Relaxed crystal structures

Mn2GeTe4 (Pnma), relaxed in r2SCAN:
{"group": "Pnma", "cell": {"a": 14.43, "b": 8.338, "c": 6.827}, "sites": [["Mn", "4a", 0, 0, 0], ["Mn", "4c", 0.2323, 0.25, 0.4989], ["Ge", "4c", 0.4144, 0.25, 0.0895], ["Te", "4c", 0.4072, 0.25, 0.7101], ["Te", "4c", 0.5778, 0.25, 0.2552], ["Te", "8d", 0.3312, 0.0078, 0.2582]]}

AgInGeTe4 (I-4), relaxed in r2SCAN:
{"group": "I-4", "cell": {"a": 6.461, "c": 11.599}, "sites": [["Ag", "2a", 0, 0, 0], ["In", "2b", 0, 0, 0.5], ["Ge", "2c", 0, 0.5, 0.25], ["Te", "8g", 0.2474, 0.2491, 0.1403]]}

TlAgGeTe3 (Cc), relaxed in r2SCAN:
{"group": "Cc", "cell": {"a": 14.083, "b": 8.557, "c": 7.027, "beta": 94.61}, "sites": [["Tl", "4a", 0, 0.3593, 0.93], ["Ag", "4a", 0.8471, 0.8353, 0.1066], ["Ge", "4a", 0.1678, 0.8514, 0.0384], ["Te", "4a", 0.2048, 0.8649, 0.4167], ["Te", "4a", 0.7986, 0.8499, 0.4727], ["Te", "4a", -0.0007, 0.7792, 0.8972]]}

BaHgGeTe4 (Ama2), relaxed in r2SCAN:
{"group": "Ama2", "cell": {"a": 12.229, "b": 12.044, "c": 7.155}, "sites": [["Ba", "4a", 0, 0, 0], ["Hg", "4b", 0.25, 0.1486, 0.4188], ["Ge", "4b", 0.25, 0.2767, 0.9854], ["Te", "8c", 0.0811, 0.2639, 0.2079], ["Te", "4b", 0.25, 0.0912, 0.7929], ["Te", "4b", 0.25, 0.9301, 0.2353]]}

TlAuGeTe3 (P4/mcc), relaxed in r2SCAN:
{"group": "P4/mcc", "cell": {"a": 8.676, "c": 21.377}, "sites": [["Tl", "4g", 0, 0, 0.0948], ["Tl", "4h", 0.5, 0.5, 0.0839], ["Au", "8l", 0.1727, 0.5, 0.25], ["Ge", "8i", 0, 0.5, 0.0835], ["Te", "8m", 0.154, 0.3348, 0], ["Te", "16n", 0.1816, 0.6721, 0.1511]]}

TlAgGeTe3 (P4/mcc), relaxed in r2SCAN:
{"group": "P4/mcc", "cell": {"a": 8.647, "c": 21.541}, "sites": [["Tl", "4g", 0, 0, 0.0884], ["Tl", "4h", 0.5, 0.5, 0.0857], ["Ag", "8l", 0.1688, 0.5, 0.25], ["Ge", "8i", 0, 0.5, 0.0826], ["Te", "8m", 0.1592, 0.3381, 0], ["Te", "16n", 0.1755, 0.6779, 0.1497]]}

Tl2AgAuGe2Te6 (C2/c), relaxed in r2SCAN:
{"group": "C2/c", "cell": {"a": 12.248, "b": 12.256, "c": 21.462, "beta": 88.69}, "sites": [["Tl", "8f", 0.0012, 0.0062, 0.0917], ["Tl", "8f", -0.0046, 0.4993, 0.0846], ["Ag", "8f", 0.8254, 0.324, 0.2487], ["Au", "8f", 0.6572, 0.1588, 0.2511], ["Ge", "8f", 0.7454, 0.2531, 0.083], ["Ge", "8f", 0.7544, 0.2502, 0.4169], ["Te", "8f", 0.9101, 0.2464, 0.0009], ["Te", "8f", 0.7464, 0.4101, 0.5], ["Te", "8f", 0.7467, 0.4288, 0.1502], ["Te", "8f", 0.7417, 0.0751, 0.1505], ["Te", "8f", 0.9318, 0.2538, 0.3484], ["Te", "8f", 0.5777, 0.2497, 0.3509]]}

Tl2CuAuGe2Te6 (C2/c), relaxed in r2SCAN:
{"group": "C2/c", "cell": {"a": 12.261, "b": 12.234, "c": 21.046, "beta": 91.23}, "sites": [["Tl", "8f", 0.0145, 0.0052, 0.0954], ["Tl", "8f", 0.003, 0.5, 0.0862], ["Cu", "8f", 0.811, 0.3104, 0.2503], ["Au", "8f", 0.6583, 0.1585, 0.2489], ["Ge", "8f", 0.7532, 0.2512, 0.0845], ["Ge", "8f", 0.7477, 0.2508, 0.4155], ["Te", "8f", 0.9104, 0.2455, 0.0003], ["Te", "8f", 0.7461, 0.4108, 0.5002], ["Te", "8f", 0.7632, 0.4235, 0.1569], ["Te", "8f", 0.7551, 0.0725, 0.1525], ["Te", "8f", 0.9191, 0.2569, 0.3452], ["Te", "8f", 0.5684, 0.2493, 0.3461]]}

TlAuGeTe3 (I422), relaxed in r2SCAN:
{"group": "I422", "cell": {"a": 8.669, "c": 21.309}, "sites": [["Tl", "4e", 0, 0, 0.1579], ["Tl", "4e", 0, 0, 0.3357], ["Au", "8i", 0.3269, 0, 0.5], ["Ge", "8f", 0, 0.5, 0.1663], ["Te", "8j", 0.16, 0.66, 0.25], ["Te", "16k", 0.1796, 0.675, 0.9015]]}

TlAuGeTe3 (Cmcm), relaxed in r2SCAN:
{"group": "Cmcm", "cell": {"a": 3.978, "b": 14.719, "c": 11.619}, "sites": [["Tl", "4c", 0, 0.7195, 0.25], ["Au", "4c", 0, 0.3737, 0.25], ["Ge", "4a", 0, 0, 0], ["Te", "8f", 0, 0.3597, 0.0221], ["Te", "4c", 0, 0.0234, 0.25]]}

TlAgGeTe3 (Cmcm), no spin, relaxed in r2SCAN:
{"group": "Cmcm", "cell": {"a": 4.323, "b": 12.988, "c": 11.914}, "sites": [["Tl", "4c", 0, 0.7181, 0.25], ["Ag", "4c", 0, 0.3884, 0.25], ["Ge", "4a", 0, 0, 0], ["Te", "8f", 0, 0.3474, 0.0223], ["Te", "4c", 0, 0.0334, 0.25]]}
